Relaxed surfaces of Sr3VO6 (Cmc21)

Miller indices refer to the conventional cell with roughly a = 10.0 Å, b = 12.5 Å, c = 5.5 Å. A slab's termination, or an adsorbate's site, needn't be the most stable one. Unless it was free, the lattice is the bulk crystal's, which may come from another functional.

A (110) slab (72 O, 36 Sr and 12 V atoms), relaxed in r2SCAN with the first 52 atoms held:
120
Lattice="9.5855 0 0 -3.469 8.9962 0 0 0 37.5902" pbc="T T F"
O 1.86 0.049 14.025
O 4.918 4.547 14.025
Sr 8.982 0.636 14.254
Sr 2.454 5.134 14.254
O 7.066 2.903 14.429
O 0.539 7.401 14.429
O 0.053 4.457 15.43
O 3.112 8.955 15.43
Sr 3.743 0.934 15.567
Sr 6.801 5.433 15.567
O 2.367 3.06 15.838
O 5.425 7.558 15.838
V 0.777 3.276 16.439
V 3.836 7.774 16.439
O -0.108 1.794 16.52
O 2.951 6.292 16.52
Sr 6.999 1.984 17.256
Sr 0.472 6.482 17.256
O 6.119 4.233 17.479
O -0.408 8.731 17.479
O 4.645 1.751 17.618
O -1.882 6.249 17.618
O 0.957 4.018 17.972
Sr 3.687 4.031 18.022
Sr -2.84 8.529 18.022
O 4.016 8.516 17.972
Sr 3.815 0.643 19.627
O 7.753 2.559 19.616
Sr 6.873 5.141 19.627
O 1.226 7.057 19.616
O 1.401 0.864 19.992
O 4.459 5.362 19.992
O 2.984 2.88 20.133
O 6.042 7.379 20.133
Sr 0.612 3.063 20.307
Sr 3.671 7.561 20.307
O 6.076 0.768 21.065
V 7.13 2.129 21.15
O -0.451 5.266 21.065
V 0.603 6.627 21.15
O 6.34 3.52 21.755
O -0.187 8.018 21.755
Sr 3.876 4.107 21.984
Sr -2.651 8.605 21.984
O 8.488 1.876 22.16
O 1.961 6.374 22.16
O 1.475 3.43 23.161
O 4.533 7.928 23.161
Sr -1.363 4.406 23.298
Sr 1.695 8.904 23.298
O 3.788 2.033 23.568
O 6.847 6.531 23.568
O 4.845 0.959 7.927
Sr 2.448 2.077 7.898
O -1.682 5.457 7.927
Sr 5.506 6.575 7.898
O 0.831 3.956 8.038
O 3.889 8.454 8.038
V -0.701 4.285 8.735
V 2.357 8.783 8.735
O 8.046 2.837 9.051
O 1.518 7.335 9.051
O 1.655 0.719 9.576
Sr 5.638 2.902 9.637
O 4.714 5.217 9.576
Sr -0.889 7.4 9.638
O 3.217 2.832 9.89
O 6.274 7.33 9.89
O 6.174 0.549 10.261
Sr 8.748 0.606 10.253
O -0.353 5.047 10.261
Sr 2.221 5.105 10.253
Sr 2.38 1.65 11.857
O 6.33 3.62 11.898
Sr 5.438 6.148 11.857
O -0.197 8.118 11.898
O -0.004 1.859 12.243
O 3.054 6.357 12.243
O 1.585 3.878 12.407
O 4.643 8.376 12.407
Sr -0.798 4.067 12.526
Sr 2.26 8.565 12.526
O 4.659 1.794 13.309
O -1.869 6.292 13.309
V 5.707 3.158 13.426
V -0.82 7.656 13.426
V 2.2 2.248 24.163
V 5.258 6.746 24.163
O 1.308 0.771 24.265
O 4.367 5.269 24.265
Sr 8.388 0.956 25.036
Sr 1.861 5.454 25.036
O 7.503 3.215 25.204
O 0.976 7.713 25.204
O 6.021 0.724 25.377
O -0.507 5.222 25.377
O 2.409 2.995 25.691
O 5.467 7.493 25.691
Sr 5.095 2.976 25.772
Sr -1.433 7.474 25.772
O -0.479 1.604 27.325
O 2.58 6.102 27.325
Sr -1.252 4.071 27.414
Sr 1.806 8.569 27.414
O 5.909 4.34 27.677
O -0.618 8.838 27.677
Sr 1.905 2.029 27.929
Sr 4.963 6.527 27.929
O 4.327 1.797 28.091
O -2.2 6.295 28.091
O 0.998 4.208 28.62
O 4.056 8.706 28.621
V 8.56 1.032 28.875
V 2.033 5.53 28.875
O 7.691 2.347 29.55
O 1.164 6.845 29.549
O 0.445 0.557 29.649
Sr 5.357 3.21 29.6
O 3.503 5.055 29.649
Sr -1.171 7.708 29.6
